Relaxed surfaces of BaSrCa4Ru8Si8 (P-42m)

Miller indices refer to the conventional cell with roughly a = 7.5 Å, c = 7.8 Å. A slab's termination, or an adsorbate's site, needn't be the most stable one. Unless it was free, the lattice is the bulk crystal's, which may come from another functional.

A (101) slab (2 Ba, 8 Ca, 16 Ru, 16 Si and 2 Sr atoms), relaxed in r2SCAN with the first 12 atoms held:
44
Lattice="7.4191 0 0 0 10.6441 0 0 0 25.6864" pbc="T T F"
Ru 4.731 0.17 12.003
Ru 1.022 5.486 11.997
Si 2.363 0.18 12.467
Si 6.044 5.457 12.463
Ca 0 2.887 13.22
Sr 3.71 2.887 13.22
Ba 0 8.209 13.22
Ca 3.71 8.209 13.22
Si 6.044 0.317 13.977
Si 2.363 5.594 13.973
Ru 1.022 0.288 14.442
Ru 4.731 5.604 14.436
Ba 7.219 2.353 7.729
Sr 3.526 7.683 7.971
Ca 3.47 3.375 8.302
Ca 7.2 8.633 8.268
Si 2.402 0.156 8.672
Si 6.092 5.482 8.675
Ru 4.71 0.145 9.134
Ru 0.991 5.463 9.126
Ru 2.677 1.598 10.525
Si 5.042 2.055 10.51
Si 1.316 3.58 10.531
Ru 6.373 4.043 10.539
Ru 6.382 6.903 10.521
Si 1.358 7.365 10.463
Si 5.037 8.914 10.539
Ru 2.665 9.377 10.551
Ca 7.403 0.288 10.806
Ca 3.683 5.576 10.851
Ru 6.388 1.775 15.839
Ru 2.676 7.085 15.849
Ca 3.692 0.223 15.928
Si 1.313 2.228 15.867
Si 4.998 3.68 15.944
Ru 2.678 4.164 15.88
Ca 7.405 5.515 15.947
Si 5.016 7.543 15.883
Ru 6.388 9.506 15.889
Si 1.304 9.006 16.013
Ru 0.952 0.336 17.225
Ru 4.658 5.631 17.215
Si 6.147 0.344 17.689
Si 2.44 5.651 17.696

A (211) slab (4 Ba, 16 Ca, 32 Ru, 32 Si and 4 Sr atoms), relaxed in r2SCAN with the first 36 atoms held:
88
Lattice="10.6441 0 0 -0.3016 12.9711 0 0 0 27.1605" pbc="T T F"
Si 2.057 2.792 11.207
Si 8.888 2.752 11.235
Si 1.901 9.33 11.204
Si 8.743 9.217 11.284
Ba 2.736 6.305 11.638
Ca 8.058 6.305 11.638
Sr 2.586 12.791 11.638
Ca 7.908 12.791 11.638
Ru 0.17 1.402 11.78
Ru 0.013 7.892 11.776
Ru 4.036 3.516 12.337
Ru 6.91 3.562 12.305
Ru 3.879 10.007 12.333
Ru 6.765 10.042 12.309
Si 5.457 1.776 13.119
Si 5.352 8.275 13.145
Ca 0.151 4.123 13.159
Ru 5.46 5.887 13.175
Ca 0 10.609 13.159
Ru 5.303 12.377 13.171
Si 0.317 0.534 13.986
Si 0.121 7.039 14.007
Si 7.374 4.967 14.247
Si 7.229 11.399 14.25
Si 3.571 4.853 14.327
Si 3.415 11.359 14.278
Ca 2.887 1.941 14.68
Ba 8.209 1.941 14.68
Ca 2.736 8.427 14.68
Sr 8.058 8.427 14.68
Ru 5.486 3.529 14.819
Ru 5.341 10.009 14.823
Ru 1.437 12.169 15.348
Ru 9.352 5.643 15.376
Ru 1.594 5.679 15.352
Ru 9.207 12.124 15.38
Ba 7.837 10.656 7.902
Si 0.178 2.705 8.017
Si 0.016 9.191 8.034
Sr 8.064 4.159 8.296
Si 3.579 0.576 8.435
Si 3.433 7.077 8.406
Si 7.402 0.664 8.533
Ca 2.779 4.161 8.481
Si 7.269 7.08 8.497
Ca 2.606 10.66 8.526
Ru 5.352 5.938 8.89
Ru 5.208 12.435 8.908
Ru 1.637 1.421 9.282
Ru 9.376 1.411 9.307
Ru 1.478 7.921 9.278
Ru 9.204 7.9 9.321
Si -0.008 6.136 9.97
Si -0.124 12.624 10.015
Ru 0.137 3.765 10.118
Ru -0.031 10.253 10.137
Ca 5.433 2.018 10.197
Ca 5.346 8.496 10.195
Si 5.493 4.908 10.961
Si 5.298 11.409 10.988
Ca 5.343 6.41 16.06
Ru 0.305 1.515 16.236
Ru 0.135 8.029 16.226
Si 0.036 10.403 16.195
Ca 5.197 12.633 16.225
Si 0.176 3.914 16.25
Si 5.525 2.523 16.972
Si 5.255 9.18 16.98
Si 8.997 0.445 17.338
Si 2.246 0.578 17.331
Si 2.008 7.039 17.328
Si 8.913 7.07 17.336
Ca 7.876 4.204 17.411
Ru 0.097 5.652 17.835
Ru 0.025 12.201 17.765
Sr 2.971 4.105 17.922
Ca 7.968 10.507 17.851
Ru 6.829 7.654 18.287
Ru 4.268 1.119 18.444
Ru 7.023 1.148 18.385
Ru 4.092 7.558 18.381
Ba 2.392 10.432 18.676
Ca 10.453 2.33 19.014
Si 5.599 5.757 18.965
Ru 5.715 3.353 19.103
Ru 5.397 9.853 19.115
Si 5.429 12.253 19.069
Ca 8.453 6.259 20.103

A (100) slab (4 Ba, 16 Ca, 32 Ru, 32 Si and 4 Sr atoms), relaxed in r2SCAN:
88
Lattice="7.4191 0 0 0 15.2648 0 0 0 30.6382" pbc="T T F"
Ba 7.365 3.825 7.876
Ca 3.574 11.583 8.091
Ca 3.848 7.444 8.276
Ru 1.124 8.72 9.017
Ru 6.342 14.187 9.039
Ru 0.96 0.994 9.187
Ru 6.466 6.686 9.19
Si 6.214 9.013 9.328
Si 1.354 6.436 9.4
Si 1.204 13.871 9.375
Si 6.099 1.236 9.465
Si 2.355 2.615 10.139
Si 5.03 5.149 10.198
Si 5.056 12.812 10.345
Si 2.44 10.014 10.36
Ru 4.708 2.811 10.511
Ru 2.685 4.913 10.535
Ru 4.781 10.417 10.555
Ru 2.673 12.436 10.573
Sr 3.565 0.028 11.323
Ca 0.037 11.438 11.317
Ca 7.385 3.787 11.634
Ca 0.106 7.746 11.669
Ca 7.318 15.126 11.654
Sr 3.836 7.619 11.802
Ru 2.658 2.805 12.556
Ru 4.72 4.805 12.604
Ru 2.733 10.432 12.673
Ru 4.725 12.48 12.655
Si 5.011 2.407 12.862
Si 2.34 5.163 12.904
Si 5.13 10.14 12.967
Si 2.362 12.812 12.968
Si 1.317 1.335 13.896
Si 6.073 6.307 13.929
Si 1.462 8.936 14
Si 6.007 13.939 13.974
Ru 6.362 1.017 14.278
Ru 1.056 6.615 14.305
Ru 6.433 8.639 14.329
Ru 0.983 14.258 14.305
Ca 3.645 15.24 15.149
Ca 3.688 3.78 15.258
Ba 0.029 11.443 15.257
Ba 7.39 3.81 15.382
Ca 3.732 11.412 15.38
Ca 3.774 7.608 15.489
Ru 0.986 1.007 16.31
Ru 6.436 6.626 16.333
Ru 6.363 14.248 16.333
Ru 1.057 8.649 16.36
Si 5.957 1.304 16.638
Si 1.412 6.307 16.664
Si 6.102 8.968 16.743
Si 1.346 13.939 16.709
Si 2.289 2.508 17.672
Si 5.057 5.179 17.671
Si 5.079 12.796 17.735
Si 2.408 10.039 17.776
Ru 4.686 2.8 17.965
Ru 2.694 4.847 17.983
Ru 2.699 12.437 18.035
Ru 4.761 10.437 18.082
Sr 3.583 15.251 18.836
Ca 7.313 0.114 18.969
Ca 0.101 7.494 18.984
Ca 0.034 11.419 19.004
Ca 7.382 3.806 19.322
Sr 3.855 7.661 19.315
Ru 2.639 2.785 20.083
Ru 4.746 4.804 20.065
Ru 2.711 10.443 20.127
Ru 4.734 12.546 20.103
Si 4.979 2.382 20.278
Si 2.363 5.179 20.293
Si 2.389 12.781 20.44
Si 5.064 10.248 20.499
Si 1.32 8.868 21.174
Si 6.065 14.068 21.238
Si 1.206 1.38 21.31
Si 6.215 6.238 21.263
Ru 0.953 14.318 21.448
Ru 6.459 8.627 21.451
Ru 6.295 1.088 21.622
Ru 1.077 6.555 21.599
Ca 3.571 15.076 22.362
Ca 3.845 3.951 22.547
Ba 0.055 11.458 22.762

A (001) slab (4 Ba, 16 Ca, 32 Ru, 32 Si and 4 Sr atoms), relaxed in r2SCAN:
88
Lattice="7.4191 0 0 0 14.8382 0 0 0 31.0648" pbc="T T F"
Ba 0.039 14.518 7.76
Ca 0.132 3.921 8.44
Ca 3.587 7.395 8.472
Ru 4.836 2.624 9.022
Ru 4.677 10.15 9.104
Ru 2.646 12.243 9.088
Ru 2.725 4.637 9.233
Si 2.526 2.293 9.326
Si 5.023 4.915 9.407
Si 2.367 9.94 9.43
Si 4.95 12.503 9.4
Si 5.997 8.645 10.29
Si 6.187 1.434 10.425
Si 1.306 6.095 10.371
Si 1.36 13.514 10.46
Ru 0.983 8.447 10.61
Ru 1.085 1.05 10.674
Ru 6.357 6.342 10.654
Ru 6.409 13.864 10.661
Ca 7.312 11.113 11.268
Ca 3.776 0.003 11.431
Sr 3.782 3.632 11.791
Sr 3.674 11.168 11.768
Ca 0.111 3.729 12.049
Ca 3.644 7.431 11.992
Ru 0.981 6.456 12.726
Ru 6.357 8.453 12.668
Ru 6.442 1.023 12.756
Ru 1.028 13.808 12.759
Si 1.28 8.907 12.931
Si 1.476 1.316 13.041
Si 6.019 6.062 12.999
Si 6.053 13.443 13.006
Si 5.141 2.409 14.217
Si 2.37 5.084 14.192
Si 4.989 9.725 14.169
Si 2.352 12.464 14.187
Ru 2.715 2.708 14.538
Ru 4.751 4.753 14.53
Ru 2.654 10.091 14.501
Ru 4.709 12.137 14.509
Ca 3.725 0.005 15.292
Ca 7.367 11.144 15.255
Ba 0.008 7.444 15.499
Ba 7.411 0.025 15.566
Ca 0.052 3.725 15.81
Ca 3.694 7.424 15.772
Ru 4.704 10.127 16.527
Ru 2.668 12.173 16.535
Ru 4.765 2.672 16.564
Ru 2.71 4.718 16.556
Si 2.278 9.828 16.847
Si 2.43 2.306 16.896
Si 5.067 5.045 16.878
Si 5.049 12.503 16.873
Si 5.943 8.735 18.024
Si 6.139 1.488 18.134
Si 1.366 6.024 18.058
Si 1.4 13.482 18.066
Ru 6.391 6.389 18.306
Ru 0.977 8.442 18.309
Ru 6.438 13.875 18.339
Ru 1.062 1.033 18.397
Ca 7.308 11.148 19.015
Ca 3.775 0.012 19.073
Sr 3.745 3.749 19.297
Sr 3.637 11.051 19.274
Ca 3.643 7.422 19.633
Ca 0.107 3.694 19.797
Ru 1.011 6.445 20.404
Ru 6.334 8.469 20.391
Ru 1.062 13.762 20.411
Ru 6.436 1.028 20.455
Si 6.059 6.095 20.605
Si 1.232 8.853 20.64
Si 6.113 13.514 20.694
Si 1.423 1.226 20.774
Si 5.052 2.521 21.635
Si 2.469 5.084 21.665
Si 4.893 9.712 21.739
Si 2.396 12.334 21.658
Ru 4.694 12.056 21.832
Ru 2.742 2.731 21.961
Ru 4.773 4.824 21.977
Ru 2.583 10.044 22.043
Ca 7.287 11.34 22.625
Ca 3.832 14.814 22.593
Ba 7.38 7.099 23.305

A (103) slab (5 Ba, 20 Ca, 40 Ru, 40 Si and 5 Sr atoms), relaxed in r2SCAN with the first 36 atoms held:
110
Lattice="7.4191 0 0 0 23.5296 0 0 0 27.2076" pbc="T T F"
Ca 3.71 2.476 12.088
Ca 0 14.241 12.088
Ru 6.398 3.77 12.713
Ru 2.688 15.538 12.721
Si 2.363 8.058 12.781
Si 6.044 19.862 12.804
Si 1.375 4.203 12.886
Si 5.056 15.952 12.928
Ru 4.731 7.858 13.198
Ru 1.022 19.626 13.206
Ba 0 10.732 13.291
Ca 3.71 10.732 13.291
Ca 0 22.496 13.291
Sr 3.71 22.496 13.291
Ru 1.022 1.837 13.376
Ru 4.731 13.605 13.384
Si 5.056 5.511 13.654
Si 1.375 17.26 13.696
Si 6.044 1.602 13.778
Si 2.363 13.405 13.802
Ru 2.688 5.925 13.861
Ru 6.398 17.693 13.869
Ca 0 7.223 14.494
Ca 3.71 18.987 14.494
Ru 2.688 8.52 15.128
Ru 6.398 20.282 15.12
Si 2.363 1.041 15.187
Si 6.044 12.844 15.211
Si 5.056 8.934 15.335
Si 1.375 20.715 15.292
Ru 4.731 0.84 15.605
Ru 1.022 12.608 15.613
Ba 0 3.714 15.698
Ca 3.71 3.714 15.698
Ca 0 15.478 15.698
Sr 3.71 15.478 15.698
Si 6.109 10.367 8.048
Ru 6.379 17.935 7.978
Ba 7.322 1.312 8.075
Ru 2.675 6.172 8.057
Si 2.43 22.14 8.053
Si 1.232 18.318 8.235
Si 4.939 6.536 8.3
Sr 3.58 12.934 8.335
Ru 0.954 10.176 8.457
Ru 4.682 21.947 8.496
Ru 0.98 15.958 8.74
Ca 3.659 1.43 8.839
Ru 4.704 4.187 8.769
Si 1.294 7.872 8.843
Ca 7.349 13.203 8.774
Si 5.031 19.634 8.855
Ru 6.369 8.223 9.042
Ru 2.672 19.993 9.043
Si 2.377 4.12 9.135
Si 6.048 15.877 9.068
Ca 3.707 9.386 9.724
Ca 0.02 21.21 9.731
Ru 6.39 10.792 10.336
Si 6.046 3.274 10.399
Si 2.334 15.035 10.388
Ru 2.691 22.566 10.358
Si 1.4 11.227 10.472
Si 5.089 22.969 10.55
Ru 1.014 3.086 10.747
Ca 0.02 5.916 10.678
Ru 4.72 14.856 10.738
Ca 3.726 17.681 10.674
Sr 3.719 5.991 10.964
Ru 1.011 8.869 10.996
Ba 0.016 17.763 10.962
Ru 4.731 20.632 11.013
Si 1.324 0.761 11.2
Si 5.033 12.531 11.209
Si 6.055 8.586 11.368
Si 2.383 20.394 11.395
Ru 6.397 1.174 11.456
Ru 2.686 12.945 11.468
Ru 1.034 18.38 15.843
Ru 4.736 6.609 15.855
Si 5.095 22.021 16.046
Si 1.407 10.244 16.121
Si 2.376 6.413 16.232
Si 6.086 18.172 16.224
Ru 2.692 22.432 16.227
Ru 6.394 10.672 16.252
Ca 7.408 0.327 16.841
Ca 3.687 12.123 16.865
Si 2.355 17.398 17.53
Ru 2.641 1.493 17.559
Si 6.028 5.671 17.598
Ru 6.35 13.264 17.556
Si 4.968 1.866 17.758
Si 1.253 13.63 17.764
Ca 3.69 20.041 17.798
Ru 1.014 5.444 17.861
Ca 0.029 8.271 17.877
Ru 4.744 17.238 17.859
Ru 0.96 11.308 18.137
Ru 4.681 23.06 18.099
Sr 3.641 8.713 18.196
Si 4.93 14.913 18.366
Ba 7.306 20.455 18.408
Si 1.207 3.113 18.453
Si 6.116 11.1 18.531
Ru 2.643 15.31 18.51
Si 2.429 22.862 18.526
Ru 6.334 3.557 18.553
Ca 3.646 4.566 19.088
Ca 7.396 16.26 19.082

A (211) slab (4 Ba, 16 Ca, 32 Ru, 32 Si and 4 Sr atoms), relaxed in r2SCAN with the first 38 atoms held:
88
Lattice="10.6441 0 0 -0.3016 12.9711 0 0 0 27.9978" pbc="T T F"
Si 0.121 2.795 11.805
Si 0.015 9.261 11.784
Si 7.374 0.723 12.045
Si 7.229 7.156 12.047
Si 3.571 0.609 12.124
Si 3.415 7.115 12.076
Ca 2.736 4.183 12.478
Sr 8.058 4.183 12.478
Ca 2.586 10.669 12.478
Ba 7.908 10.669 12.478
Ru 5.341 5.766 12.621
Ru 5.184 12.256 12.617
Ru 1.594 1.435 13.149
Ru 1.437 7.925 13.146
Ru 9.352 1.399 13.174
Ru 9.207 7.88 13.178
Ca 5.473 2.002 14
Ru 0.132 3.77 14.012
Si -0.015 6.14 13.96
Ca 5.322 8.487 14
Ru -0.013 10.251 14.016
Si -0.121 12.639 13.986
Si 5.488 4.898 14.826
Si 5.293 11.403 14.848
Si 2.057 2.792 15.09
Si 8.888 2.752 15.118
Si 1.901 9.33 15.088
Si 8.743 9.217 15.167
Ba 2.736 6.305 15.521
Ca 8.058 6.305 15.521
Sr 2.586 12.791 15.521
Ca 7.908 12.791 15.521
Ru 0.17 1.402 15.663
Ru 0.013 7.892 15.66
Ru 4.036 3.516 16.22
Ru 6.91 3.562 16.189
Ru 3.879 10.007 16.217
Ru 6.765 10.042 16.192
Ru -0.02 6.116 8.048
Ca 5.582 3.984 8.161
Si -0.1 8.294 8.399
Si 5.479 0.765 8.844
Si 5.369 6.953 8.835
Ba 2.344 1.99 8.974
Si 1.873 5.245 9.038
Sr 2.885 8.602 8.985
Si 8.83 5.041 9.112
Ca 7.722 8.609 9.271
Si 8.612 11.487 9.314
Si 1.806 11.419 9.4
Ca 8.388 1.965 9.52
Ru -0.12 10.191 9.629
Ru 0.077 3.776 9.719
Ru 3.881 5.704 10.11
Ru 6.824 5.709 10.129
Ru 3.755 12.298 10.135
Ru 6.62 12.335 10.081
Si 5.176 10.504 10.771
Ru 5.312 8.088 10.939
Ru 5.446 1.668 10.995
Si 5.331 4.01 11.017
Ca 0.016 6.413 10.972
Ca -0.102 12.841 11.116
Si 5.541 1.798 17.012
Ca -0.107 10.591 16.958
Ru 5.312 12.418 17.041
Ru 5.445 5.856 17.057
Si 5.322 8.261 17.074
Ca 0.149 4.077 17.239
Si 0.274 0.35 17.784
Si 0.054 7.022 17.803
Si 7.167 11.392 18.107
Si 3.436 4.713 18.198
Si 7.391 4.957 18.168
Si 3.499 11.442 18.166
Ca 2.436 8.685 18.496
Ru 5.485 3.575 18.591
Ru 5.311 10.015 18.62
Ca 3.027 1.607 18.721
Sr 8.075 8.442 18.734
Ru 1.414 11.915 19.006
Ru 1.639 5.886 19.14
Ru 9.192 11.917 19.078
Ru 9.354 5.715 19.187
Ba 8.083 1.651 19.253
Ca 4.984 6.513 19.844
Si 0.004 10.228 19.904
Ru 0.113 7.867 19.978

A (301) slab (5 Ba, 20 Ca, 40 Ru, 40 Si and 5 Sr atoms), relaxed in r2SCAN with the first 36 atoms held:
110
Lattice="7.4191 0 0 0 24.0692 0 0 0 27.5631" pbc="T T F"
Si 5.056 4.186 11.74
Si 1.375 16.197 11.703
Ru 2.688 3.772 11.948
Ru 6.398 15.799 11.945
Si 2.363 20.165 11.95
Si 6.044 8.088 11.966
Ca 0 2.487 12.605
Ca 3.71 14.522 12.605
Si 6.044 20.955 13.244
Ru 2.688 1.202 13.263
Si 2.363 8.878 13.261
Ru 6.398 13.245 13.265
Si 5.056 0.788 13.47
Si 1.375 12.847 13.508
Ru 4.731 9.092 13.672
Ru 1.022 21.135 13.674
Ca 0 6.117 13.782
Sr 3.71 6.117 13.782
Ba 0 18.152 13.782
Ca 3.71 18.152 13.782
Ru 4.731 3.142 13.891
Ru 1.022 15.169 13.889
Si 5.056 11.447 14.093
Si 1.375 23.457 14.055
Si 2.363 3.356 14.302
Ru 2.688 11.033 14.3
Si 6.044 15.349 14.319
Ru 6.398 23.059 14.298
Ca 0 9.748 14.958
Ca 3.71 21.782 14.958
Si 6.044 4.147 15.597
Ru 2.688 8.463 15.615
Si 2.363 16.139 15.613
Ru 6.398 20.505 15.618
Si 5.056 8.048 15.823
Si 1.375 20.107 15.861
Ca 3.694 23.846 8.126
Ba 0.061 3.36 8.649
Si 6.03 6.385 8.64
Si 2.353 18.461 8.627
Ru 2.643 10.622 8.759
Ru 6.356 22.696 8.825
Si 4.875 10.209 8.928
Si 1.252 22.397 8.923
Ru 0.916 6.514 9.041
Sr 3.668 15.509 9.016
Ru 4.634 18.649 9.025
Ca 3.662 4.184 9.216
Ca 7.295 16.251 9.183
Ru 1.001 0.621 9.335
Si 1.265 8.804 9.312
Si 4.887 20.982 9.338
Ru 4.729 12.589 9.375
Ru 6.349 8.495 9.603
Ru 2.605 20.614 9.599
Si 6.05 0.702 9.759
Si 2.45 12.754 9.768
Ca 7.358 19.664 10.245
Ca 3.669 7.544 10.304
Si 2.398 1.642 10.884
Ru 6.358 5.936 10.922
Si 6.053 13.772 10.867
Ru 2.655 18.003 10.903
Si 1.322 5.503 11.103
Si 5.056 17.591 11.066
Ru 4.732 1.866 11.274
Ba 0.004 10.933 11.257
Ru 1.022 13.906 11.267
Ca 3.724 10.92 11.526
Sr 3.741 22.902 11.516
Ca 0.032 22.996 11.526
Ru 0.995 7.849 11.564
Ru 4.698 19.941 11.552
Ca 3.721 1.274 16.04
Ru 0.986 4.37 16.02
Ca 7.412 13.333 16.034
Ru 4.702 16.37 15.994
Ba 0.024 1.375 16.054
Ru 4.723 10.363 16.284
Sr 3.694 13.327 16.279
Ru 1.034 22.401 16.308
Si 1.326 6.719 16.49
Si 5.05 18.722 16.473
Ru 6.358 6.287 16.649
Si 2.372 10.544 16.661
Ru 2.657 18.315 16.655
Si 6.099 22.572 16.725
Ca 3.637 4.637 17.289
Ca 7.382 16.65 17.302
Si 6.07 11.561 17.775
Si 2.373 23.55 17.868
Ru 6.314 3.711 17.968
Ru 2.632 15.729 17.956
Ru 0.972 11.623 18.168
Si 4.939 15.369 18.195
Ru 4.721 23.708 18.198
Si 1.19 3.355 18.29
Ca 3.651 8.044 18.341
Ca 7.301 20.015 18.378
Ru 0.905 5.674 18.539
Ru 4.643 17.682 18.521
Si 1.211 13.961 18.6
Sr 3.696 20.799 18.588
Si 4.949 1.932 18.655
Ru 2.646 1.611 18.754
Ru 6.365 13.625 18.814
Si 6.031 5.848 18.922
Ba 0.02 8.902 18.889
Si 2.353 17.857 18.939
Ca 7.38 0.408 19.448

A (310) slab (5 Ba, 20 Ca, 40 Ru, 40 Si and 5 Sr atoms), relaxed in r2SCAN with the first 36 atoms held:
110
Lattice="7.6324 0 0 0 23.4613 0 0 0 26.9238" pbc="T T F"
Sr 0 0 11.985
Ba 3.816 11.731 11.985
Ru 2.796 1.292 12.632
Si 6.317 5.562 12.592
Ru 6.621 13.023 12.632
Si 2.466 17.275 12.628
Si 5.166 1.703 12.837
Si 1.315 13.47 12.855
Ru 1.011 5.338 13.039
Ru 4.836 17.069 13.039
Ca 0 8.211 13.159
Ca 3.816 8.211 13.159
Ca 0 19.942 13.159
Ca 3.816 19.942 13.159
Ru 1.011 11.085 13.278
Ru 4.836 22.815 13.278
Si 1.315 2.953 13.462
Si 5.166 14.72 13.48
Ru 6.621 3.4 13.685
Si 6.317 10.861 13.725
Ru 2.796 15.131 13.685
Si 2.466 22.61 13.689
Ba 3.816 4.692 14.332
Sr 0 16.423 14.332
Si 6.317 21.985 14.938
Ru 6.621 5.984 14.978
Si 2.466 10.236 14.974
Ru 2.796 17.715 14.978
Si 1.315 6.432 15.201
Si 5.166 18.126 15.183
Ru 4.836 10.031 15.385
Ru 1.011 21.761 15.385
Ca 0 1.173 15.505
Ca 3.816 1.173 15.505
Ca 0 12.904 15.505
Ca 3.816 12.904 15.505
Si 6.571 19.696 7.904
Si 2.549 7.94 7.989
Ru 6.649 3.735 8.113
Ru 2.841 15.445 8.067
Si 1.298 4.085 8.314
Si 5.145 15.793 8.307
Ru 4.795 7.724 8.442
Ca 3.913 22.691 8.388
Ca 0.065 10.491 8.481
Ru 1.094 19.386 8.529
Ca 3.933 10.706 8.559
Ca 0.153 22.434 8.61
Ru 1.056 1.753 8.747
Si 5.121 5.401 8.771
Ru 4.851 13.498 8.799
Si 1.312 17.029 8.871
Ru 2.793 5.778 8.974
Ru 6.633 17.518 8.959
Si 6.357 1.651 9.136
Si 2.519 13.393 9.132
Ba 3.828 18.852 9.228
Sr 0.001 6.921 9.582
Si 2.442 0.842 10.33
Ru 2.796 8.338 10.299
Si 6.335 12.508 10.253
Ru 6.657 20.091 10.273
Ca 3.863 3.435 10.543
Si 5.181 8.726 10.521
Ca 7.543 15.168 10.637
Si 1.361 20.456 10.612
Ru 4.859 0.634 10.661
Ru 1.035 12.333 10.65
Ca 3.756 15.364 10.83
Ca 0.029 3.524 10.865
Ru 4.83 6.39 10.96
Ru 0.985 18.093 11.013
Si 1.33 9.97 11.134
Si 5.176 21.747 11.101
Si 2.47 6.153 11.322
Ru 6.636 10.409 11.347
Si 6.241 17.917 11.31
Ru 2.821 22.161 11.315
Ru 1.028 4.084 15.682
Ru 4.84 15.8 15.683
Si 5.173 7.675 15.843
Si 1.342 19.38 15.797
Ru 2.78 8.084 16.022
Si 2.469 15.568 16.042
Ru 6.628 19.8 16.017
Si 6.348 3.848 16.097
Sr 7.598 9.549 16.724
Ba 3.784 21.228 16.891
Si 6.324 14.816 17.223
Si 2.493 3.087 17.257
Ru 2.744 10.669 17.34
Ru 6.549 22.385 17.342
Ru 4.869 2.939 17.609
Si 5.052 11.044 17.559
Ru 1.047 14.649 17.616
Si 1.179 22.833 17.593
Ca 3.853 5.738 17.847
Ca 7.503 6.147 17.786
Ca 0.054 17.449 17.782
Ca 3.73 17.749 17.752
Ru 4.765 8.71 17.902
Ru 1.004 20.457 17.87
Si 5.132 0.672 18.087
Ru 2.777 0.97 18.132
Si 1.27 12.339 18.063
Ru 6.581 12.696 18.164
Si 2.507 8.511 18.321
Si 6.428 20.19 18.352
Sr 0.041 2.123 19.084
Ba 3.924 13.736 19.292

A (301) slab (5 Ba, 20 Ca, 40 Ru, 40 Si and 5 Sr atoms), relaxed in r2SCAN with the first 36 atoms held:
110
Lattice="7.4191 0 0 0 24.0692 0 0 0 26.924" pbc="T T F"
Ca 0 0.2 11.966
Ca 3.71 12.235 11.966
Si 2.363 6.592 12.622
Ru 6.398 10.958 12.626
Si 6.044 18.668 12.605
Ru 2.688 22.984 12.624
Si 5.056 22.57 12.831
Si 1.375 10.56 12.869
Ru 4.731 6.805 13.032
Ru 1.022 18.848 13.035
Ca 0 3.83 13.142
Sr 3.71 3.83 13.142
Ba 0 15.865 13.142
Ca 3.71 15.865 13.142
Ru 1.022 12.882 13.25
Ru 4.731 0.855 13.252
Si 1.375 21.17 13.416
Si 5.056 9.16 13.454
Si 2.363 1.069 13.663
Ru 2.688 8.746 13.661
Si 6.044 13.062 13.68
Ru 6.398 20.772 13.659
Ca 0 7.461 14.319
Ca 3.71 19.495 14.319
Si 6.044 1.86 14.958
Ru 2.688 6.176 14.976
Si 2.363 13.852 14.974
Ru 6.398 18.218 14.979
Si 5.056 5.761 15.184
Si 1.375 17.82 15.221
Ru 1.022 2.04 15.388
Ru 4.731 14.066 15.385
Ca 0 11.091 15.495
Sr 3.71 11.091 15.495
Ba 0 23.126 15.495
Ca 3.71 23.126 15.495
Ba 0.045 1.057 8.033
Si 6.036 4.103 8.007
Si 2.353 16.178 7.988
Ru 2.651 8.353 8.123
Ru 6.366 20.411 8.11
Si 4.882 7.94 8.295
Si 1.213 20.078 8.327
Ru 0.92 4.242 8.403
Sr 3.668 13.239 8.383
Ru 4.64 16.351 8.402
Ca 3.697 1.871 8.612
Ca 7.321 13.962 8.567
Si 1.271 6.531 8.679
Si 4.941 18.664 8.733
Ru 4.734 10.321 8.761
Ru 0.976 22.417 8.76
Ru 6.354 6.218 8.971
Ru 2.631 18.305 8.973
Si 2.454 10.483 9.138
Si 6.075 22.475 9.153
Ca 7.383 17.365 9.619
Ca 3.678 5.26 9.669
Si 6.059 11.521 10.244
Ru 6.367 3.656 10.29
Ru 2.659 15.721 10.274
Si 2.373 23.49 10.275
Si 5.055 15.321 10.45
Si 1.329 3.229 10.461
Ba 7.416 8.666 10.61
Ru 1.022 11.643 10.626
Sr 3.694 20.709 10.639
Ru 4.725 23.671 10.644
Ru 1.003 5.573 10.927
Ca 3.712 8.632 10.887
Ru 4.7 17.664 10.932
Ca 7.41 20.687 10.889
Si 1.398 13.922 11.093
Si 5.082 1.909 11.152
Ru 2.689 1.506 11.332
Si 6.061 5.807 11.336
Ru 6.4 13.552 11.341
Si 2.36 17.9 11.317
Ru 4.733 8.082 15.654
Ru 1.035 20.113 15.673
Si 1.348 4.408 15.836
Si 5.063 16.425 15.857
Ru 6.377 3.994 16.002
Si 2.393 8.293 16.047
Ru 2.666 16.013 16.02
Si 6.089 20.271 16.093
Ca 3.66 2.375 16.683
Ca 7.377 14.379 16.709
Si 6.052 9.233 17.196
Ru 6.335 1.414 17.339
Ru 2.624 13.404 17.336
Si 2.38 21.247 17.257
Ru 1.013 9.336 17.601
Si 4.916 13.031 17.597
Ru 4.734 21.419 17.582
Si 1.223 1.056 17.66
Ca 3.679 5.757 17.708
Ca 7.31 17.747 17.746
Ru 0.933 3.376 17.895
Ru 4.652 15.366 17.903
Sr 3.719 18.506 17.962
Si 1.267 11.629 18.05
Si 4.963 23.718 18.077
Ru 6.361 11.307 18.155
Ru 2.655 23.372 18.168
Si 6.06 3.554 18.279
Ba 0.09 6.577 18.277
Si 2.371 15.56 18.298
Ca 3.7 10.16 18.855
Ca 7.39 22.176 18.864

A (110) slab (2 Ba, 8 Ca, 16 Ru, 16 Si and 2 Sr atoms), relaxed in r2SCAN with the first 12 atoms held:
44
Lattice="7.6324 0 0 0 10.4922 0 0 0 26.2922" pbc="T T F"
Ru 4.836 0 11.968
Ru 1.011 5.246 11.968
Si 2.466 0 12.427
Si 6.317 5.246 12.468
Ca 0 2.623 13.146
Ca 3.816 2.623 13.146
Ca 0 7.869 13.146
Ca 3.816 7.869 13.146
Si 6.317 0 13.825
Si 2.466 5.246 13.865
Ru 1.011 0 14.324
Ru 4.836 5.246 14.324
Ca 3.67 2.915 8.138
Ca 3.67 7.577 8.138
Si 2.617 0 8.606
Si 6.37 5.246 8.654
Ru 1.024 5.246 9.135
Ru 4.801 0 9.182
Sr 0.005 0 10.29
Si 1.274 3.278 10.424
Si 1.274 7.214 10.424
Ru 2.799 1.438 10.508
Ru 6.602 3.794 10.495
Ru 6.602 6.698 10.495
Ru 2.799 9.055 10.508
Si 5.164 1.909 10.568
Si 5.164 8.583 10.568
Ba 3.761 5.246 10.734
Sr 7.615 5.246 15.543
Si 1.377 1.949 15.656
Si 1.377 8.543 15.656
Ru 6.672 1.43 15.811
Si 5.169 3.317 15.838
Ru 2.814 3.807 15.792
Ru 2.814 6.686 15.792
Si 5.169 7.175 15.838
Ru 6.672 9.062 15.811
Ba 3.816 0 16.557
Ru 1.111 0 17.039
Ru 4.836 5.246 17.142
Si 2.513 5.246 17.619
Si 6.64 0 17.799
Ca 0.083 2.919 18.134
Ca 0.083 7.573 18.134
